Relaxed surfaces of S3Sr4SbLi (P63/mmc)

Miller indices refer to the conventional cell with roughly a = 4.4 Å, c = 29.0 Å. A slab's termination, or an adsorbate's site, needn't be the most stable one. Unless it was free, the lattice is the bulk crystal's, which may come from another functional.

A (1 1 -2 16) slab (16 Li, 48 S, 16 Sb and 64 Sr atoms), relaxed in r2SCAN+rVV10 with the first 64 atoms held:
144
Lattice="7.6798 0 0 0 45.8076 0 0 0 25.867" pbc="T T F"
Sr 5.12 3.363 10.724
Sr 2.56 26.267 10.724
S 3.84 0.586 10.829
Sb 1.28 12.038 10.829
Li 6.4 12.038 10.829
S 3.84 23.49 10.829
Li 1.28 34.942 10.829
Sb 6.4 34.942 10.829
Sr 5.12 20.713 10.934
Sr 2.56 43.617 10.934
S 6.4 17.934 11.037
S 1.28 40.837 11.037
Sr 0 15.166 11.153
Sr 0 38.07 11.153
Sr 3.84 7.194 11.908
Sr 3.84 30.098 11.908
S 2.56 4.426 12.025
S 5.12 27.33 12.025
Sr 1.28 1.647 12.127
Sr 6.4 24.551 12.127
Li 2.56 10.321 12.232
Sb 5.12 10.321 12.232
S 0 21.773 12.232
Sb 2.56 33.225 12.232
Li 5.12 33.225 12.232
S 0 44.677 12.232
Sr 1.28 18.996 12.337
Sr 6.4 41.9 12.337
S 2.56 16.217 12.44
S 5.12 39.121 12.44
Sr 3.84 13.449 12.556
Sr 3.84 36.353 12.556
Sr 0 5.477 13.311
Sr 0 28.381 13.311
S 6.4 2.709 13.427
S 1.28 25.613 13.427
Sr 2.56 22.834 13.53
Sr 5.12 45.738 13.53
Sb 1.28 8.605 13.635
Li 6.4 8.605 13.635
S 3.84 20.057 13.635
Li 1.28 31.509 13.635
Sb 6.4 31.509 13.635
S 3.84 42.96 13.635
Sr 5.12 17.279 13.74
Sr 2.56 40.183 13.74
S 6.4 14.5 13.842
S 1.28 37.404 13.842
Sr 0 11.732 13.959
Sr 0 34.636 13.959
Sr 3.84 3.76 14.714
Sr 3.84 26.664 14.714
S 2.56 0.992 14.83
S 5.12 23.896 14.83
Sr 6.4 21.117 14.933
Sr 1.28 44.021 14.933
Li 2.56 6.888 15.038
Sb 5.12 6.888 15.038
S 0 18.34 15.038
Sb 2.56 29.792 15.038
Li 5.12 29.792 15.038
S 0 41.244 15.038
Sr 1.28 15.563 15.143
Sr 6.4 38.466 15.143
Li 6.273 15.362 7.606
Li 1.407 38.266 7.606
Sr 7.433 12.234 7.846
Sb 1.148 15.693 7.82
Sr 0.247 35.137 7.846
Sb 6.532 38.597 7.82
S 6.219 9.472 7.936
S 1.461 32.375 7.936
Sr 4.895 6.668 8.11
Sr 2.785 29.571 8.11
S 3.698 3.911 8.154
S 3.982 26.815 8.154
Sr 2.369 1.167 8.344
Sr 5.31 24.07 8.344
S 6.508 21.372 8.373
S 1.172 44.276 8.373
Sr 0.115 18.72 8.483
Sr 7.565 41.624 8.483
Li 2.461 13.799 9.084
Li 5.219 36.703 9.084
Sr 3.858 10.524 9.21
Sr 3.822 33.428 9.21
S 2.559 7.762 9.314
S 5.121 30.666 9.314
Sr 1.339 4.941 9.44
Sb 5.051 13.799 9.352
Sr 6.341 27.845 9.44
Sb 2.629 36.703 9.352
S -0.001 2.245 9.536
S 0.001 25.148 9.536
Sr 1.219 22.361 9.675
Sr 6.461 45.264 9.675
Sr 3.683 16.888 9.77
S 2.534 19.638 9.754
Sr 3.997 39.792 9.77
S 5.146 42.542 9.754
Sr 0.001 8.861 10.418
Sr 7.678 31.765 10.418
S 6.404 6.108 10.581
S 1.276 29.011 10.581
S 2.564 12.818 15.286
S 5.116 35.722 15.286
Sr 3.841 10.065 15.449
Sr 3.838 32.969 15.449
Sr 7.523 2.038 16.097
S 1.306 22.192 16.113
Sr 0.157 24.942 16.097
S 6.374 45.096 16.113
Sr 2.621 19.469 16.192
Sr 5.059 42.373 16.192
S 3.839 16.682 16.331
S 3.84 39.585 16.331
Sr 5.179 13.985 16.427
Sr 2.501 36.889 16.427
Sb 1.211 5.127 16.515
Sb 6.469 28.031 16.515
S 6.398 11.164 16.553
S 1.281 34.067 16.553
Sr 0.018 8.402 16.657
Sr 7.662 31.306 16.657
Li 6.301 5.127 16.783
Li 1.379 28.031 16.783
Sr 3.955 0.206 17.384
Sr 3.725 23.11 17.384
Sr 6.209 17.76 17.523
S 5.012 20.458 17.494
Sr 1.471 40.663 17.523
S 2.668 43.361 17.494
S 7.538 15.015 17.713
S 0.142 37.919 17.713
Sr 1.055 12.259 17.757
Sr 6.625 35.162 17.757
S 2.379 9.454 17.931
S 5.301 32.358 17.931
Sb 4.988 3.233 18.047
Sr 3.593 6.693 18.021
Sb 2.692 26.137 18.047
Sr 4.087 29.596 18.021
Li 2.433 3.564 18.261
Li 5.247 26.468 18.261

A (21-30) slab (16 Li, 48 S, 16 Sb and 64 Sr atoms), relaxed in r2SCAN+rVV10 with the first 84 atoms held:
144
Lattice="11.7311 0 0 0 28.9846 0 0 0 30.3973" pbc="T T F"
Sr 1.676 1.676 12.054
Sb 1.676 7.246 12.054
Sr 1.676 12.816 12.054
S 1.676 17.847 12.054
Li 1.676 21.738 12.054
S 1.676 25.629 12.054
S 4.19 3.355 12.538
Li 4.19 7.246 12.538
S 4.19 11.137 12.538
Sr 4.19 16.168 12.538
Sb 4.19 21.738 12.538
Sr 4.19 27.309 12.538
S 6.703 0 13.022
Sr 6.703 5.016 13.022
Sr 6.703 9.476 13.022
S 6.703 14.492 13.022
Sr 6.703 19.509 13.022
Sr 6.703 23.968 13.022
Sr 9.217 1.676 13.505
Sb 9.217 7.246 13.505
Sr 9.217 12.816 13.505
S 9.217 17.847 13.505
Li 9.217 21.738 13.505
S 9.217 25.629 13.505
S 0 3.355 13.989
Li 0 7.246 13.989
S 0 11.137 13.989
Sr 0 16.168 13.989
Sb 0 21.738 13.989
Sr 0 27.309 13.989
S 2.514 0 14.473
Sr 2.514 5.016 14.473
Sr 2.514 9.476 14.473
S 2.514 14.492 14.473
Sr 2.514 19.509 14.473
Sr 2.514 23.968 14.473
Sr 5.028 1.676 14.957
Sb 5.028 7.246 14.957
Sr 5.028 12.816 14.957
S 5.028 17.847 14.957
Li 5.028 21.738 14.957
S 5.028 25.629 14.957
S 7.541 3.355 15.441
Li 7.541 7.246 15.441
S 7.541 11.137 15.441
Sr 7.541 16.168 15.441
Sb 7.541 21.738 15.441
Sr 7.541 27.309 15.441
S 10.055 0 15.924
Sr 10.055 5.016 15.924
Sr 10.055 9.476 15.924
S 10.055 14.492 15.924
Sr 10.055 19.509 15.924
Sr 10.055 23.968 15.924
Sr 0.838 1.676 16.408
Sb 0.838 7.246 16.408
Sr 0.838 12.816 16.408
S 0.838 17.847 16.408
Li 0.838 21.738 16.408
S 0.838 25.629 16.408
S 3.352 3.355 16.892
Li 3.352 7.246 16.892
S 3.352 11.137 16.892
Sr 3.352 16.168 16.892
Sb 3.352 21.738 16.892
Sr 3.352 27.309 16.892
S 5.866 0 17.376
Sr 5.866 5.016 17.376
Sr 5.866 9.476 17.376
S 5.866 14.492 17.376
Sr 5.866 19.509 17.376
Sr 5.866 23.968 17.376
Sr 8.379 1.676 17.859
Sb 8.379 7.246 17.859
Sr 8.379 12.816 17.859
S 8.379 17.847 17.859
Li 8.379 21.738 17.859
S 8.379 25.629 17.859
S 10.893 3.355 18.343
Li 10.893 7.246 18.343
S 10.893 11.137 18.343
Sr 10.893 16.168 18.343
Sb 10.893 21.738 18.343
Sr 10.893 27.309 18.343
Li 2.791 21.738 7.366
Sb 5.381 21.738 7.933
Sr 7.566 19.321 8.821
Sr 7.566 24.155 8.821
Li 10.316 21.738 8.856
S 10.01 17.711 9.346
S 10.01 25.766 9.346
Sb 1.074 21.738 9.415
Sr 0.728 16.068 9.936
Sr 0.728 27.409 9.936
Sr 3.526 19.593 10.11
Sr 3.526 23.884 10.11
S 3.249 0.042 10.299
S 3.249 14.45 10.299
Li 5.949 21.738 10.515
S 5.94 17.873 10.712
S 5.94 25.604 10.712
Sr 5.728 1.731 10.865
Sr 5.728 12.762 10.865
Sb 8.512 21.738 10.918
S 8.263 3.376 11.265
S 8.263 11.116 11.265
Sr 8.469 16.199 11.264
Sr 8.469 27.277 11.264
Sr 10.969 19.529 11.453
Sr 10.969 23.947 11.453
S 10.925 0.025 11.709
Sr 10.727 5.039 11.719
Sr 10.727 9.454 11.719
S 10.925 14.467 11.709
S 1.644 14.518 18.689
Sr 1.842 19.531 18.679
Sr 1.842 23.946 18.679
S 1.644 28.959 18.689
Sr 1.6 5.037 18.944
Sr 1.6 9.455 18.944
Sr 4.1 1.707 19.133
Sr 4.1 12.785 19.133
S 4.306 17.868 19.132
S 4.306 25.608 19.132
Sb 4.058 7.246 19.479
Sr 6.841 16.223 19.532
Sr 6.841 27.254 19.532
S 6.629 3.381 19.685
S 6.629 11.112 19.685
Li 6.621 7.246 19.883
S 9.32 14.534 20.098
S 9.32 28.943 20.098
Sr 9.043 5.101 20.287
Sr 9.043 9.391 20.287
Sr 0.11 1.575 20.461
Sr 0.11 12.917 20.461
Sb 11.495 7.246 20.982
S 2.559 3.219 21.051
S 2.559 11.274 21.051
Li 2.253 7.246 21.542
Sr 5.003 4.829 21.576
Sr 5.003 9.663 21.576
Sb 7.188 7.246 22.464
Li 9.778 7.246 23.031

A (10-13) slab (6 Li, 18 S, 6 Sb and 24 Sr atoms), relaxed in r2SCAN+rVV10 with the first 27 atoms held:
54
Lattice="4.4339 0 0 2.217 31.1899 0 0 0 29.8108" pbc="T T F"
S 4.434 6.568 12.477
Sb 2.217 17.838 12.824
Sr 2.217 4.551 13.053
S 4.434 21.926 13.071
S 2.217 25.517 13.121
Sr 4.434 15.293 13.19
S 4.434 29.108 13.171
Sb 4.434 2.006 13.419
S 2.217 13.276 13.766
Sr 4.434 11.243 14.335
Li 2.217 1.534 14.608
Sr 4.434 19.437 14.837
S 2.217 9.213 14.905
Sr 2.217 23.014 14.881
Sr 4.434 26.602 14.93
Sr 2.217 30.179 14.974
Li 2.217 16.892 15.203
Sr 4.434 7.183 15.476
S 2.217 5.15 16.045
Sb 4.434 16.419 16.392
Sr 4.434 3.133 16.621
S 2.217 20.508 16.64
S 4.434 24.099 16.69
S 2.217 27.689 16.739
Sr 2.217 13.875 16.758
Sb 2.217 0.588 16.987
S 4.434 11.858 17.334
Li 2.217 19.326 7.59
Sr 4.434 22.512 8.162
Sb 4.434 19.259 8.902
S 2.217 23.2 9.637
Sr 2.217 16.552 9.738
S 4.434 26.925 9.846
S 4.434 14.64 10.253
Sr 2.217 12.54 10.944
Sr 2.217 20.859 11.317
Sr 2.217 28.069 11.278
S 4.434 10.572 11.416
Sr 4.434 24.652 11.356
Li 4.434 18.369 11.499
Sr 2.217 8.529 12.033
Sr 2.217 9.896 17.771
Sr 4.434 21.468 18.112
Li 4.434 0.144 18.305
Sr 2.217 25.291 18.321
S 4.434 7.865 18.396
Sr 4.434 28.848 18.517
Sr 2.217 5.899 18.86
S 4.434 3.807 19.56
Sr 2.217 1.909 20.068
S 4.434 26.32 20.171
Sb 2.217 30.403 20.873
Sr 2.217 27.284 21.742
Li 4.434 30.288 22.287

A (11-22) slab (10 Li, 30 S, 10 Sb and 40 Sr atoms), relaxed in r2SCAN+rVV10:
90
Lattice="7.6798 0 0 0 29.3218 0 0 0 26.3574" pbc="T T F"
Li 3.854 5.386 7.498
S 0.265 0.104 8.045
Li 7.654 23.926 8.023
Sr 2.615 1.527 8.346
S 4.9 3.436 8.313
Sr 1.001 16.406 8.305
Sb 2.122 7.17 8.378
S 6.353 17.844 8.415
Sb 1.654 21.895 8.416
Sr 4.12 19.714 8.546
Sr 7.458 4.864 8.604
Sr 7.311 9.231 9.141
Sr 4.063 24.01 9.254
S 6.579 25.464 9.444
S 5.017 11.053 9.533
Sr 1.173 27.43 9.777
Sr 2.599 12.495 9.992
S 0.215 14.331 9.98
Sr 6.323 1.287 10.081
S 3.767 28.958 10.165
S 2.708 17.647 10.259
Sr 5.348 16.01 10.425
S 1.16 3.045 10.502
Sr 0.139 19.508 10.459
Sr 3.684 4.672 10.714
Li 1.14 6.785 10.854
Sb 6.201 6.786 10.888
Sb 5.299 21.517 10.913
Li 2.688 21.573 10.882
Sr 3.688 8.868 11.03
Sr 0.173 23.612 11.295
S 1.142 10.555 11.477
S 2.709 25.256 11.568
Sr 6.337 12.241 11.843
Sr 5.208 26.977 11.752
S 3.871 14.045 12.089
S 7.673 28.634 12.201
Sr 2.508 1.081 12.392
Sr 1.368 15.691 12.418
S 6.562 17.422 12.618
S 4.998 2.715 12.663
Sr 3.993 19.002 12.836
Sr 7.505 4.347 12.885
Sb 2.368 6.492 13.179
Li 4.956 6.492 13.179
Sb 1.463 21.153 13.179
Li 6.551 21.153 13.179
Sr 7.505 8.638 13.473
Sr 3.993 23.304 13.521
S 4.998 10.27 13.694
S 6.562 24.885 13.739
Sr 1.368 26.615 13.939
Sr 2.508 11.903 13.965
S 7.673 13.673 14.157
S 3.871 28.261 14.269
Sr 6.337 0.744 14.514
Sr 5.208 15.329 14.605
S 2.709 17.051 14.789
S 1.142 2.429 14.881
Sr 0.173 18.694 15.062
Sr 3.688 4.117 15.327
Sb 5.299 20.79 15.445
Li 1.14 6.2 15.503
Sb 6.201 6.199 15.47
Li 2.688 20.734 15.475
Sr 3.684 8.312 15.644
S 1.16 9.94 15.855
Sr 0.139 22.799 15.898
Sr 5.348 26.296 15.932
S 2.708 24.66 16.098
S 3.767 13.348 16.192
Sr 6.323 11.698 16.277
Sr 2.599 0.489 16.366
S 0.215 27.975 16.377
Sr 1.173 14.877 16.581
S 5.017 1.931 16.824
S 6.579 16.842 16.913
Sr 4.063 18.296 17.103
Sr 7.311 3.754 17.217
Sr 7.458 8.12 17.754
Sr 4.12 22.593 17.811
Sb 1.654 20.411 17.941
S 6.353 24.462 17.942
Sb 2.122 5.814 17.979
S 4.9 9.549 18.045
Sr 2.615 11.457 18.011
Sr 1.001 25.901 18.052
S 0.265 12.88 18.313
Li 7.654 18.381 18.335
Li 3.854 7.599 18.859
